Relaxed structures: P42/mnm MgF2(110) on F-43m CdTe(110)

3 cells of MgF2(110) on 2 of CdTe(110), with [1-10] along [001]; the film is strained by +1.7% and +0.6% in the plane and −0.4% along its normal. The learned potential PET-MAD placed the film on the substrate, for up to three pairs of terminations. DFT then relaxed up to 6 Å on each side of the interface, with the rest of the substrate held and the rest of the film rigid, and the same atoms of each slab alone.

The interface (20 Cd, 72 F, 36 Mg and 20 Te atoms), relaxed in r2SCAN+rVV10:
148
Lattice="0 6.5269 0 -9.2304 0 0 0 0 56" pbc="T T F"
Te -4.618 5.041 7.273
Te -0.002 5.041 7.273
Cd -6.927 3.733 8.079
Cd -2.311 3.733 8.079
Cd -4.616 6.459 9.693
Cd -0.001 6.459 9.693
Te -6.926 1.579 9.821
Te -2.31 1.579 9.821
Cd -6.923 3.264 12.084
Cd -2.308 3.264 12.084
Te -4.615 4.895 12.084
Te 0 4.895 12.084
Cd -4.615 0 14.391
Cd 0 0 14.391
Te -6.923 1.632 14.391
Te -2.308 1.632 14.391
Cd -6.923 3.264 16.699
Cd -2.308 3.264 16.699
Te -4.615 4.895 16.699
Te 0 4.895 16.699
Cd -4.615 0 19.006
Cd 0 0 19.006
Te -6.923 1.632 19.006
Te -2.308 1.632 19.006
Cd -6.923 3.264 21.314
Cd -2.308 3.264 21.314
Te -4.615 4.895 21.314
Te 0 4.895 21.314
Cd -4.615 0 23.622
Cd 0 0 23.622
Te -6.923 1.632 23.622
Te -2.308 1.632 23.622
Cd -6.922 3.253 25.923
Te -4.611 4.855 25.896
Te -0.002 4.854 25.895
Cd -2.306 3.225 25.977
Cd -9.167 0.148 27.986
Cd -4.668 0.157 27.981
Te -2.3 1.645 28.278
Te -6.921 1.811 28.318
F -8.464 5.44 29.92
F -5.319 5.443 29.92
F -2.272 5.334 29.995
Mg -6.89 5.368 31.142
F -3.851 0.829 31.231
F -0.699 0.829 31.225
Mg -2.275 2.095 31.208
F -3.852 3.34 31.159
F -0.697 3.339 31.157
Mg -3.795 5.34 31.179
Mg -0.753 5.339 31.182
Mg -8.407 2.098 31.307
Mg -5.37 2.098 31.314
F -6.888 3.382 31.258
F -6.888 0.819 31.362
F -8.433 5.327 32.485
F -5.346 5.327 32.484
F -2.274 5.334 32.521
F -8.431 2.122 33.237
F -5.347 2.123 33.241
F -2.274 2.114 33.185
F -6.889 0.122 34.471
F -3.813 0.125 34.475
F -0.735 0.125 34.474
Mg -6.89 2.102 34.51
Mg -3.805 2.102 34.493
Mg -0.742 2.103 34.492
F -6.889 4.079 34.491
F -3.811 4.078 34.493
F -0.737 4.078 34.493
Mg -8.427 5.361 34.46
Mg -5.351 5.36 34.459
Mg -2.274 5.363 34.477
F -8.427 2.099 35.761
F -5.351 2.099 35.761
F -2.274 2.099 35.761
F -8.428 5.362 36.452
F -5.351 5.362 36.452
F -2.274 5.362 36.452
F -6.889 0.816 37.722
F -3.812 0.816 37.722
F -0.735 0.816 37.722
Mg -8.428 2.099 37.722
Mg -5.351 2.099 37.722
Mg -2.274 2.099 37.722
F -6.889 3.382 37.721
F -3.812 3.382 37.721
F -0.736 3.382 37.721
Mg -6.889 5.362 37.722
Mg -3.812 5.362 37.722
Mg -0.736 5.362 37.722
F -8.427 5.362 38.992
F -5.351 5.362 38.992
F -2.274 5.362 38.992
F -8.428 2.099 39.682
F -5.351 2.099 39.682
F -2.274 2.099 39.682
F -6.889 0.118 40.952
F -3.812 0.118 40.952
F -0.736 0.118 40.952
Mg -6.889 2.099 40.952
Mg -3.812 2.099 40.952
Mg -0.736 2.099 40.952
F -6.889 4.079 40.952
F -3.812 4.079 40.952
F -0.735 4.079 40.952
Mg -8.428 5.362 40.952
Mg -5.351 5.362 40.952
Mg -2.274 5.362 40.952
F -8.427 2.099 42.222
F -5.351 2.099 42.222
F -2.274 2.099 42.222
F -8.428 5.362 42.913
F -5.351 5.362 42.913
F -2.274 5.362 42.913
F -6.888 0.808 44.193
F -3.811 0.808 44.193
F -0.734 0.808 44.193
Mg -8.427 2.099 44.23
Mg -5.35 2.099 44.23
Mg -2.274 2.099 44.23
F -6.888 3.392 44.197
F -3.812 3.392 44.197
F -0.735 3.392 44.197
Mg -6.889 5.364 44.152
Mg -3.812 5.364 44.152
Mg -0.735 5.364 44.152
F -8.427 5.366 45.438
F -5.351 5.366 45.438
F -2.274 5.366 45.438
F -8.43 2.095 46.196
F -5.354 2.095 46.196
F -2.277 2.095 46.196
Mg -8.425 5.362 47.346
Mg -5.349 5.362 47.346
Mg -2.272 5.362 47.346
F -6.887 4.136 47.549
F -3.81 4.136 47.549
F -0.733 4.136 47.549
F -6.886 0.062 47.554
F -3.81 0.062 47.554
F -0.733 0.062 47.554
Mg -6.891 2.099 47.595
Mg -3.814 2.099 47.595
Mg -0.738 2.099 47.595
F -8.431 2.1 48.728
F -5.354 2.1 48.728
F -2.277 2.1 48.728

The strained slab of P42/mnm MgF2(110) alone (72 F and 36 Mg atoms), relaxed in r2SCAN+rVV10:
108
Lattice="0 6.5269 0 -9.2304 0 0 0 0 32" pbc="T T F"
F -8.427 5.359 6.61
F -5.35 5.359 6.61
F -2.273 5.359 6.61
Mg -6.888 5.358 7.727
Mg -3.812 5.358 7.727
Mg -0.735 5.358 7.727
F -6.888 0.867 7.793
F -3.811 0.867 7.793
F -0.735 0.867 7.793
F -6.888 3.322 7.792
F -3.811 3.322 7.792
F -0.735 3.322 7.792
Mg -8.427 2.095 7.984
Mg -5.35 2.095 7.984
Mg -2.273 2.095 7.984
F -8.427 5.358 9.144
F -5.35 5.358 9.144
F -2.273 5.358 9.144
F -8.426 2.095 9.897
F -5.35 2.095 9.897
F -2.273 2.095 9.897
F -6.888 0.122 11.146
F -3.811 0.122 11.146
F -0.734 0.122 11.146
F -6.888 4.067 11.147
F -3.811 4.067 11.147
F -0.734 4.067 11.147
Mg -8.427 5.358 11.107
Mg -5.35 5.358 11.107
Mg -2.273 5.358 11.107
Mg -6.888 2.095 11.183
Mg -3.811 2.095 11.183
Mg -0.734 2.095 11.183
F -8.426 2.095 12.425
F -5.35 2.095 12.425
F -2.273 2.095 12.425
F -8.426 5.358 13.116
F -5.35 5.358 13.116
F -2.273 5.358 13.116
F -6.888 0.811 14.386
F -3.811 0.811 14.386
F -0.734 0.811 14.386
Mg -8.427 2.095 14.386
Mg -5.35 2.095 14.386
Mg -2.273 2.095 14.386
F -6.888 3.377 14.385
F -3.811 3.377 14.385
F -0.734 3.377 14.385
Mg -6.888 5.358 14.386
Mg -3.811 5.358 14.386
Mg -0.734 5.358 14.386
F -8.426 5.358 15.655
F -5.35 5.358 15.655
F -2.273 5.358 15.655
F -8.426 2.094 16.346
F -5.35 2.094 16.346
F -2.273 2.094 16.346
F -6.888 0.114 17.616
F -3.811 0.114 17.616
F -0.734 0.114 17.616
Mg -6.888 2.095 17.616
Mg -3.811 2.095 17.616
Mg -0.734 2.095 17.616
F -6.888 4.075 17.616
F -3.811 4.075 17.616
F -0.734 4.075 17.616
Mg -8.427 5.358 17.616
Mg -5.35 5.358 17.616
Mg -2.273 5.358 17.616
F -8.426 2.095 18.886
F -5.35 2.095 18.886
F -2.273 2.095 18.886
F -8.426 5.358 19.577
F -5.35 5.358 19.577
F -2.273 5.358 19.577
Mg -6.888 5.359 20.816
Mg -3.811 5.359 20.816
Mg -0.734 5.359 20.816
F -6.887 0.804 20.857
F -3.81 0.804 20.857
F -0.733 0.804 20.857
Mg -8.426 2.095 20.894
Mg -5.349 2.095 20.894
Mg -2.272 2.095 20.894
F -6.887 3.387 20.861
F -3.81 3.387 20.861
F -0.734 3.387 20.861
F -8.426 5.362 22.102
F -5.35 5.362 22.102
F -2.273 5.362 22.102
F -8.429 2.091 22.86
F -5.352 2.091 22.86
F -2.276 2.091 22.86
Mg -8.424 5.358 24.01
Mg -5.347 5.358 24.01
Mg -2.271 5.358 24.01
F -6.885 0.058 24.218
F -3.808 0.058 24.218
F -0.732 0.058 24.218
F -6.886 4.131 24.213
F -3.809 4.131 24.213
F -0.732 4.131 24.213
Mg -6.89 2.095 24.259
Mg -3.813 2.095 24.259
Mg -0.737 2.095 24.259
F -8.43 2.096 25.392
F -5.353 2.096 25.392
F -2.276 2.096 25.392
